Relaxed structures: TiAg2

In TiAg2, every Ag atom was replaced by Li, Mg or Cd. Each began in the structure of TiAg2, and the atoms and the lattice relaxed within its symmetry.

TiAg2 (P6/mmm), relaxed in BEEF-vdW (VASP):
{"group": "P6/mmm", "cell": {"a": 4.741, "c": 2.749}, "sites": [["Ag", "2d", "1/3", "2/3", 0.5], ["Ti", "1a", 0, 0, 0]]}

TiAg2 (P6/mmm), relaxed in rSCAN (VASP):
{"group": "P6/mmm", "cell": {"a": 4.657, "c": 2.703}, "sites": [["Ag", "2d", "1/3", "2/3", 0.5], ["Ti", "1a", 0, 0, 0]]}

TiLi2 (P6/mmm), relaxed in PBEsol (our DFT code):
{"group": "P6/mmm", "cell": {"a": 4.767, "c": 2.49}, "sites": [["Li", "2d", "1/3", "2/3", 0.5], ["Ti", "1a", 0, 0, 0]]}

TiLi2 (P6/mmm), relaxed in LDA (Quantum ESPRESSO):
{"group": "P6/mmm", "cell": {"a": 4.691, "c": 2.434}, "sites": [["Li", "2d", "1/3", "2/3", 0.5], ["Ti", "1a", 0, 0, 0]]}

TiLi2 (P6/mmm), relaxed in BEEF-vdW (VASP):
{"group": "P6/mmm", "cell": {"a": 4.763, "c": 2.54}, "sites": [["Li", "2d", "1/3", "2/3", 0.5], ["Ti", "1a", 0, 0, 0]]}

TiLi2 (P6/mmm), relaxed in rSCAN (VASP):
{"group": "P6/mmm", "cell": {"a": 4.851, "c": 2.485}, "sites": [["Li", "2d", "1/3", "2/3", 0.5], ["Ti", "1a", 0, 0, 0]]}

TiLi2 (P6/mmm), relaxed in HSE06 (our DFT code):
{"group": "P6/mmm", "cell": {"a": 4.903, "c": 2.414}, "sites": [["Li", "2d", "1/3", "2/3", 0.5], ["Ti", "1a", 0, 0, 0]]}

TiMg2 (P6/mmm), relaxed in PBEsol (our DFT code):
{"group": "P6/mmm", "cell": {"a": 4.848, "c": 2.902}, "sites": [["Mg", "2d", "1/3", "2/3", 0.5], ["Ti", "1a", 0, 0, 0]]}

TiMg2 (P6/mmm), relaxed in LDA (Quantum ESPRESSO):
{"group": "P6/mmm", "cell": {"a": 4.782, "c": 2.862}, "sites": [["Mg", "2d", "1/3", "2/3", 0.5], ["Ti", "1a", 0, 0, 0]]}

TiMg2 (P6/mmm), relaxed in BEEF-vdW (VASP):
{"group": "P6/mmm", "cell": {"a": 4.89, "c": 2.94}, "sites": [["Mg", "2d", "1/3", "2/3", 0.5], ["Ti", "1a", 0, 0, 0]]}

TiMg2 (P6/mmm), relaxed in rSCAN (VASP):
{"group": "P6/mmm", "cell": {"a": 4.851, "c": 2.94}, "sites": [["Mg", "2d", "1/3", "2/3", 0.5], ["Ti", "1a", 0, 0, 0]]}

TiMg2 (P6/mmm), relaxed in HSE06 (our DFT code):
{"group": "P6/mmm", "cell": {"a": 4.836, "c": 2.969}, "sites": [["Mg", "2d", "1/3", "2/3", 0.5], ["Ti", "1a", 0, 0, 0]]}

TiCd2 (P6/mmm), spin-polarized, relaxed in PBEsol (our DFT code):
{"group": "P6/mmm", "cell": {"a": 4.693, "c": 2.953}, "sites": [["Cd", "2d", "1/3", "2/3", 0.5], ["Ti", "1a", 0, 0, 0]]}

TiCd2 (P6/mmm), spin-polarized, relaxed in rSCAN (VASP):
{"group": "P6/mmm", "cell": {"a": 4.766, "c": 3.011}, "sites": [["Cd", "2d", "1/3", "2/3", 0.5], ["Ti", "1a", 0, 0, 0]]}

TiCd2 (P6/mmm), spin-polarized, relaxed in HSE06 (our DFT code):
{"group": "P6/mmm", "cell": {"a": 4.784, "c": 3.008}, "sites": [["Cd", "2d", "1/3", "2/3", 0.5], ["Ti", "1a", 0, 0, 0]]}

TiLi2 (P6/mmm), held on the lattice of TiAg2, relaxed in r2SCAN (our DFT code):
{"group": "P6/mmm", "cell": {"a": 4.658, "c": 2.704}, "sites": [["Li", "2d", "1/3", "2/3", 0.5], ["Ti", "1a", 0, 0, 0]]}

TiLi2 (P6/mmm), held on the lattice of TiAg2, relaxed in PBEsol (our DFT code):
{"group": "P6/mmm", "cell": {"a": 4.608, "c": 2.687}, "sites": [["Li", "2d", "1/3", "2/3", 0.5], ["Ti", "1a", 0, 0, 0]]}

TiLi2 (P6/mmm), held on the lattice of TiAg2, relaxed in LDA (Quantum ESPRESSO):
{"group": "P6/mmm", "cell": {"a": 4.559, "c": 2.655}, "sites": [["Li", "2d", "1/3", "2/3", 0.5], ["Ti", "1a", 0, 0, 0]]}

TiLi2 (P6/mmm), held on the lattice of TiAg2, relaxed in BEEF-vdW (VASP):
{"group": "P6/mmm", "cell": {"a": 4.741, "c": 2.749}, "sites": [["Li", "2d", "1/3", "2/3", 0.5], ["Ti", "1a", 0, 0, 0]]}

TiLi2 (P6/mmm), held on the lattice of TiAg2, relaxed in rSCAN (VASP):
{"group": "P6/mmm", "cell": {"a": 4.657, "c": 2.703}, "sites": [["Li", "2d", "1/3", "2/3", 0.5], ["Ti", "1a", 0, 0, 0]]}

TiLi2 (P6/mmm), held on the lattice of TiAg2, relaxed in HSE06 (our DFT code):
{"group": "P6/mmm", "cell": {"a": 4.694, "c": 2.689}, "sites": [["Li", "2d", "1/3", "2/3", 0.5], ["Ti", "1a", 0, 0, 0]]}
